Relaxed structures: Fd-3m Y2Ti2O7(100) on Ia-3 Lu2O3(100)

2 cells of Y2Ti2O7(100) on 1 of Lu2O3(100), with [001] along [001]; the film is strained by +1.6% and +1.6% in the plane and −1.0% along its normal. The learned potential PET-MAD placed the film on the substrate, for up to three pairs of terminations. DFT then relaxed up to 6 Å on each side of the interface, with the rest of the substrate held and the rest of the film rigid, and the same atoms of each slab alone.

The strained slab of Fd-3m Y2Ti2O7(100) alone (112 O, 32 Ti and 32 Y atoms), relaxed in r2SCAN+rVV10:
176
Lattice="10.2395 0 0 0 10.2395 0 0 0 35.84" pbc="T T F"
O 0.745 2.609 7.029
O 5.718 7.897 6.966
O 7.976 10.096 7.294
O 2.901 4.847 7.379
Y 9.274 1.511 7.964
Ti 1.55 3.839 8.05
Y 4.152 6.566 7.977
Ti 6.755 8.956 7.985
O 6.076 0.322 9.05
O 1.049 5.628 9.016
O 9.889 3.556 9.058
O 7.908 7.872 9.078
O 0.079 0.173 9.303
O 2.47 2.796 9.324
O 5.218 5.205 9.278
O 5.349 8.099 9.395
O 8.004 2.109 9.918
O 2.932 7.363 9.86
Y 6.69 6.42 10.273
Y 9.33 8.825 10.443
Y 1.579 1.079 10.515
Y 4.177 3.701 10.463
Ti 6.654 0.944 10.567
Ti 9.201 3.454 10.644
Ti 1.555 6.135 10.562
Ti 4.22 8.489 10.712
O 5.745 2.334 11.517
O 7.815 4.498 11.508
O 0.238 4.834 11.497
O 0.643 7.509 11.523
O 2.759 9.586 11.545
O 5.375 9.9 11.548
O 8.002 0.045 11.631
O 2.883 5.199 11.608
O 10.181 2.214 11.678
O 8.015 7.436 11.746
O 2.913 2.304 11.818
O 5.046 7.273 11.782
O 0.282 9.96 12.32
O 5.327 4.759 12.366
Y 1.575 3.571 12.912
Ti 6.61 3.612 12.911
Y 9.211 6.085 12.911
Ti 1.512 8.728 12.931
Y 4.131 0.991 12.954
Ti 9.213 0.986 13.025
Y 6.741 8.667 12.975
Ti 4.087 6.075 13.058
O 7.953 2.235 13.751
O 2.833 7.355 13.751
O 0.275 1.763 14.202
O 5.392 2.707 14.2
O 0.277 4.796 14.203
O 3.306 4.801 14.206
O 7.488 4.794 14.204
O 5.395 6.883 14.202
O 0.272 7.826 14.2
O 2.368 9.914 14.204
O 5.396 9.915 14.203
O 8.426 9.921 14.206
O 2.836 2.237 14.654
O 7.956 7.356 14.654
Ti 1.555 0.957 15.447
Y 9.233 3.517 15.449
Ti 6.674 6.077 15.447
Y 4.113 8.636 15.449
Y 6.673 0.956 15.453
Ti 4.115 3.519 15.45
Y 1.554 6.075 15.453
Ti 9.235 8.638 15.45
O 5.397 4.795 16.244
O 0.277 9.915 16.244
O 2.831 0.144 16.701
O 0.749 2.238 16.695
O 4.926 2.235 16.696
O 7.956 2.236 16.698
O 2.84 4.323 16.7
O 7.951 5.264 16.701
O 2.836 7.355 16.698
O 5.869 7.358 16.695
O 10.046 7.354 16.696
O 7.959 9.443 16.7
O 0.275 4.795 17.151
O 5.395 9.915 17.151
Ti 4.111 0.957 17.944
Y 9.238 0.956 17.943
Ti 1.554 3.516 17.946
Y 6.675 3.515 17.947
Y 4.118 6.076 17.943
Ti 9.231 6.077 17.944
Y 1.556 8.635 17.947
Ti 6.674 8.636 17.946
O 2.833 2.235 18.741
O 7.953 7.355 18.741
O 5.395 1.763 19.192
O 0.272 2.707 19.19
O 2.368 4.794 19.194
O 5.396 4.796 19.194
O 8.426 4.801 19.196
O 0.275 6.883 19.192
O 5.392 7.826 19.19
O 0.277 9.915 19.194
O 3.306 9.921 19.196
O 7.488 9.914 19.194
O 7.956 2.237 19.644
O 2.836 7.356 19.644
Y 1.554 0.956 20.443
Ti 6.674 0.957 20.437
Y 4.113 3.517 20.44
Ti 9.235 3.519 20.44
Ti 1.555 6.077 20.437
Y 6.673 6.075 20.443
Ti 4.115 8.638 20.44
Y 9.233 8.636 20.44
O 0.277 4.795 21.234
O 5.397 9.915 21.234
O 7.951 0.144 21.691
O 2.836 2.236 21.688
O 5.869 2.238 21.686
O 10.046 2.235 21.686
O 7.959 4.323 21.691
O 2.831 5.264 21.691
O 0.749 7.358 21.686
O 4.926 7.354 21.686
O 7.956 7.355 21.688
O 2.84 9.443 21.691
O 5.395 4.795 22.141
O 0.275 9.915 22.141
Ti 6.648 3.543 22.788
Ti 1.529 8.663 22.788
Y 4.134 0.941 22.893
Y 9.254 6.061 22.893
Ti 9.151 1.034 23.038
Y 1.557 3.505 23.019
Ti 4.031 6.154 23.038
Y 6.677 8.624 23.019
O 7.937 2.253 23.602
O 2.818 7.373 23.602
O 5.446 2.653 24.129
O 7.542 4.746 24.13
O 0.246 4.827 24.127
O 0.326 7.772 24.129
O 2.422 9.865 24.13
O 5.366 9.946 24.127
O 0.199 1.869 24.39
O 3.205 4.876 24.393
O 5.318 6.989 24.39
O 8.325 9.996 24.393
O 2.808 2.267 24.522
O 7.928 7.387 24.522
Ti 1.651 0.783 25.298
Ti 4.293 3.425 25.301
Ti 6.771 5.903 25.298
Ti 9.412 8.545 25.301
Y 6.593 1.024 25.48
Y 9.167 3.598 25.479
Y 1.473 6.143 25.48
Y 4.047 8.718 25.479
O 5.437 4.756 26.132
O 0.317 9.876 26.132
O 2.822 0.42 26.579
O 4.655 2.251 26.578
O 7.74 2.452 26.62
O 7.942 5.54 26.579
O 9.775 7.371 26.578
O 2.62 7.572 26.62
O 0.361 4.71 26.851
O 5.481 9.83 26.851
Ti 4.403 0.667 27.971
Y 6.604 3.588 27.968
Ti 9.523 5.787 27.971
Y 1.484 8.708 27.968
O 5.476 1.826 28.864
O 8.36 4.709 28.86
O 0.357 6.946 28.864
O 3.24 9.829 28.86

The interface (64 Lu, 208 O, 32 Ti and 32 Y atoms), relaxed in r2SCAN+rVV10:
336
Lattice="10.2395 0 0 0 10.2395 0 0 0 60.48" pbc="T T F"
O 8.641 6.395 7.608
Lu 4.771 7.437 8.814
Lu 9.754 7.615 8.815
Lu 7.916 5.096 9.065
Lu 2.535 0.127 9.151
O 1.357 8.552 9.546
O 3.85 1.578 9.784
O 9.248 3.618 9.823
O 6.37 6.756 9.764
O 3.634 6.191 9.872
O 4.071 9.027 9.909
O 8.786 9.011 9.899
O 6.956 0.855 10.036
O 1.242 1.13 10.345
O 6.459 3.995 10.253
O 9.104 6.34 10.38
Lu 5.287 0.431 11.039
Lu 7.758 2.461 10.998
Lu 5.215 5.334 11.227
Lu 2.547 7.615 11.213
Lu 10.178 9.929 11.218
Lu 2.668 2.428 11.31
Lu 7.63 7.798 11.253
Lu 10.121 4.731 11.364
O 1.131 6.339 12.219
O 9.194 1.216 12.303
O 4.031 3.875 12.271
O 6.14 9.032 12.266
O 1.57 9.105 12.526
O 3.576 1.097 12.602
O 1.256 3.55 12.597
O 8.688 4.011 12.647
O 6.685 6.244 12.586
O 6.373 1.624 12.673
O 3.877 6.683 12.689
O 8.98 8.693 12.738
Lu 7.64 0.053 13.468
Lu 2.584 5.116 13.479
Lu 4.822 2.536 13.819
Lu 9.899 2.548 13.827
Lu 0.331 7.689 13.811
Lu 5.445 7.681 13.81
Lu 2.564 10.225 14.146
Lu 7.667 5.125 14.166
O 1.23 1.562 14.952
O 6.349 3.558 14.952
O 9.01 6.682 14.952
O 3.89 8.678 14.952
O 8.678 1.11 15.072
O 3.558 4.01 15.072
O 1.562 6.229 15.072
O 6.682 9.13 15.072
O 4.01 1.23 15.404
O 9.13 3.89 15.404
O 6.229 6.349 15.404
O 1.11 9.01 15.404
Lu 0 0.339 16.402
Lu 2.56 2.56 16.402
Lu 7.68 2.56 16.402
Lu 5.12 4.78 16.402
Lu 0 5.459 16.402
Lu 2.56 7.68 16.402
Lu 7.68 7.68 16.402
Lu 5.12 9.9 16.402
O 6.229 1.23 17.4
O 1.11 3.89 17.4
O 4.01 6.349 17.4
O 9.13 9.01 17.4
O 1.562 1.11 17.732
O 6.682 4.01 17.732
O 8.678 6.229 17.732
O 3.558 9.13 17.732
O 9.01 1.562 17.852
O 3.89 3.558 17.852
O 1.23 6.682 17.852
O 6.349 8.678 17.852
Lu 7.68 0 18.622
Lu 2.56 5.12 18.622
Lu 0.339 2.56 18.962
Lu 5.459 2.56 18.962
Lu 4.78 7.68 18.962
Lu 9.9 7.68 18.962
Lu 2.56 0 19.301
Lu 7.68 5.12 19.301
O 3.89 1.562 20.071
O 9.01 3.558 20.071
O 6.349 6.682 20.071
O 1.23 8.678 20.071
O 6.682 1.11 20.191
O 1.562 4.01 20.191
O 3.558 6.229 20.191
O 8.678 9.13 20.191
O 1.11 1.23 20.524
O 6.229 3.89 20.524
O 9.13 6.349 20.524
O 4.01 9.01 20.524
Lu 5.12 0.339 21.521
Lu 2.56 2.56 21.521
Lu 7.68 2.56 21.521
Lu 0 4.78 21.521
Lu 5.12 5.459 21.521
Lu 2.56 7.68 21.521
Lu 7.68 7.68 21.521
Lu 0 9.9 21.521
O 9.13 1.23 22.519
O 4.01 3.89 22.519
O 1.11 6.349 22.519
O 6.229 9.01 22.519
O 3.558 1.11 22.852
O 8.678 4.01 22.852
O 6.682 6.229 22.852
O 1.562 9.13 22.852
O 6.349 1.562 22.972
O 1.23 3.558 22.972
O 3.89 6.682 22.972
O 9.01 8.678 22.972
Lu 7.666 0.011 23.749
Lu 2.565 5.12 23.722
Lu 4.789 2.551 24.069
Lu 9.887 2.563 24.08
Lu 0.345 7.684 24.103
Lu 5.419 7.71 24.1
Lu 7.683 5.145 24.444
Lu 2.612 10.169 24.433
O 1.243 1.512 25.091
O 6.357 3.579 25.168
O 8.634 1.159 25.322
O 3.548 3.979 25.257
O 1.565 6.226 25.27
O 3.9 8.645 25.29
O 6.651 9.164 25.332
O 9.01 6.685 25.368
O 4.097 1.199 25.637
O 6.226 6.38 25.611
O 1.109 8.996 25.611
O 9.113 3.898 25.688
Lu 2.589 2.462 26.533
Lu 0.019 0.298 26.561
Lu 5.051 4.871 26.563
Lu 0.167 5.467 26.57
Lu 7.558 7.824 26.618
Lu 7.649 2.619 26.652
Lu 2.521 7.737 26.882
Lu 5.023 9.884 26.882
O 1.198 3.841 27.537
O 9 9.122 27.476
O 3.812 6.196 27.573
O 1.509 1.129 27.842
O 6.613 4.114 27.92
O 3.877 3.434 27.976
O 3.417 9.269 27.987
O 6.209 1.305 28.074
O 8.964 1.675 28.134
O 1.144 6.52 28.092
O 6.421 8.736 28.159
Lu 2.505 5.044 28.787
Lu 7.799 10.157 28.768
Lu 0.466 2.406 28.976
Lu 5.448 3.024 29.103
O 1.319 3.937 30.304
O 4.282 4.471 30.499
O 0.281 1.316 30.942
O 8.282 9.615 30.869
O 6.149 6.451 31.201
Ti 4.829 5.477 31.845
Ti 9.381 0.412 31.983
Y 6.702 8.36 31.958
Y 1.306 3.113 32.149
O 4.354 7.182 32.935
O 7.599 0.483 33.003
O 9.519 2.194 33.036
O 5.723 4.347 33.057
O 2.966 4.795 33.13
O 0.151 9.625 33.147
O 2.805 1.852 33.248
O 7.898 7.22 33.333
O 5.694 9.235 33.905
O 0.52 4.24 34.013
Y 4.284 3.084 34.248
Y 6.99 5.556 34.435
Y 1.841 0.404 34.472
Ti 4.448 7.949 34.519
Y 9.459 8.033 34.516
Ti 6.918 0.303 34.598
Ti 1.969 5.303 34.553
Ti 9.52 2.875 34.661
O 8.191 1.658 35.45
O 3.088 6.715 35.373
O 5.538 1.321 35.461
O 8.515 4.276 35.514
O 0.502 6.41 35.522
O 3.431 9.336 35.465
O 0.579 1.97 35.626
O 5.703 7.08 35.604
O 7.869 9.286 35.634
O 2.746 4.11 35.686
O 5.64 4.215 35.701
O 0.555 9.317 35.764
O 3.043 1.582 36.273
O 8.229 6.769 36.257
Y 9.503 0.321 36.937
Ti 4.317 0.392 36.885
Y 6.887 2.915 36.883
Y 4.421 5.45 36.935
Ti 9.485 5.523 36.896
Y 1.821 8 36.868
Ti 1.821 2.88 37.017
Ti 6.935 8.026 36.984
O 0.534 4.174 37.7
O 5.654 9.293 37.7
O 8.213 4.645 38.149
O 3.093 9.765 38.149
O 1.007 1.62 38.155
O 5.189 1.613 38.153
O 8.217 1.615 38.153
O 3.096 3.702 38.151
O 0.069 6.733 38.153
O 3.097 6.734 38.153
O 6.127 6.74 38.155
O 8.216 8.822 38.151
O 5.657 4.176 38.604
O 0.537 9.295 38.604
Ti 1.816 0.338 39.4
Y 6.934 0.336 39.399
Ti 4.375 2.895 39.397
Y 9.494 2.894 39.402
Y 1.814 5.455 39.399
Ti 6.936 5.457 39.4
Y 4.374 8.014 39.402
Ti 9.495 8.015 39.397
O 3.098 1.614 40.194
O 8.218 6.734 40.194
O 0.541 1.142 40.65
O 5.652 2.083 40.65
O 0.537 4.174 40.647
O 3.57 4.177 40.645
O 7.747 4.173 40.646
O 5.66 6.262 40.65
O 0.532 7.203 40.65
O 2.627 9.293 40.646
O 5.657 9.294 40.647
O 8.69 9.297 40.645
O 8.216 1.614 41.1
O 3.096 6.734 41.1
Y 4.376 0.334 41.897
Ti 9.495 0.335 41.895
Y 1.819 2.895 41.893
Ti 6.932 2.896 41.893
Ti 4.375 5.455 41.895
Y 9.496 5.454 41.897
Ti 1.812 8.016 41.893
Y 6.939 8.015 41.893
O 5.654 4.174 42.69
O 0.534 9.293 42.69
O 0.069 1.613 43.143
O 3.097 1.615 43.143
O 6.127 1.62 43.145
O 8.216 3.702 43.141
O 3.093 4.645 43.139
O 1.007 6.74 43.145
O 5.189 6.733 43.143
O 8.217 6.734 43.143
O 3.096 8.822 43.141
O 8.213 9.765 43.139
O 0.537 4.176 43.594
O 5.657 9.295 43.594
Y 1.814 0.336 44.389
Ti 6.936 0.338 44.39
Y 4.374 2.894 44.392
Ti 9.495 2.895 44.387
Ti 1.816 5.457 44.39
Y 6.934 5.455 44.389
Ti 4.375 8.015 44.387
Y 9.494 8.014 44.392
O 8.218 1.614 45.184
O 3.098 6.734 45.184
O 5.66 1.142 45.64
O 0.532 2.083 45.64
O 2.627 4.173 45.636
O 5.657 4.174 45.638
O 8.69 4.177 45.635
O 0.541 6.262 45.64
O 5.652 7.203 45.64
O 0.537 9.294 45.638
O 3.57 9.297 45.635
O 7.747 9.293 45.636
O 3.096 1.614 46.091
O 8.216 6.734 46.091
Ti 4.349 0.362 46.737
Ti 9.469 5.482 46.737
Y 6.955 2.88 46.842
Y 1.835 7.999 46.842
Y 9.498 0.324 46.968
Ti 1.732 2.973 46.987
Y 4.378 5.443 46.968
Ti 6.852 8.093 46.987
O 0.519 4.192 47.552
O 5.638 9.311 47.552
O 5.243 1.565 48.08
O 8.187 1.646 48.077
O 8.267 4.591 48.078
O 0.123 6.684 48.08
O 3.067 6.765 48.077
O 3.147 9.711 48.078
O 0.906 1.695 48.343
O 3.019 3.808 48.339
O 6.026 6.815 48.343
O 8.139 8.927 48.339
O 5.629 4.206 48.471
O 0.509 9.325 48.471
Ti 4.472 2.722 49.248
Ti 9.592 7.842 49.248
Ti 1.994 0.244 49.25
Ti 7.113 5.364 49.25
Y 6.868 0.417 49.429
Y 9.414 2.962 49.43
Y 1.748 5.537 49.429
Y 4.294 8.082 49.43
O 3.138 1.575 50.081
O 8.258 6.695 50.081
O 5.643 2.359 50.528
O 7.476 4.19 50.528
O 0.523 7.478 50.528
O 2.356 9.31 50.528
O 0.321 4.391 50.569
O 5.441 9.51 50.569
O 8.301 1.529 50.8
O 3.182 6.649 50.8
Y 4.305 0.407 51.918
Ti 7.224 2.606 51.921
Y 9.424 5.527 51.918
Ti 2.104 7.726 51.921
O 6.061 1.528 52.81
O 8.297 3.765 52.814
O 0.941 6.647 52.81
O 3.177 8.885 52.814
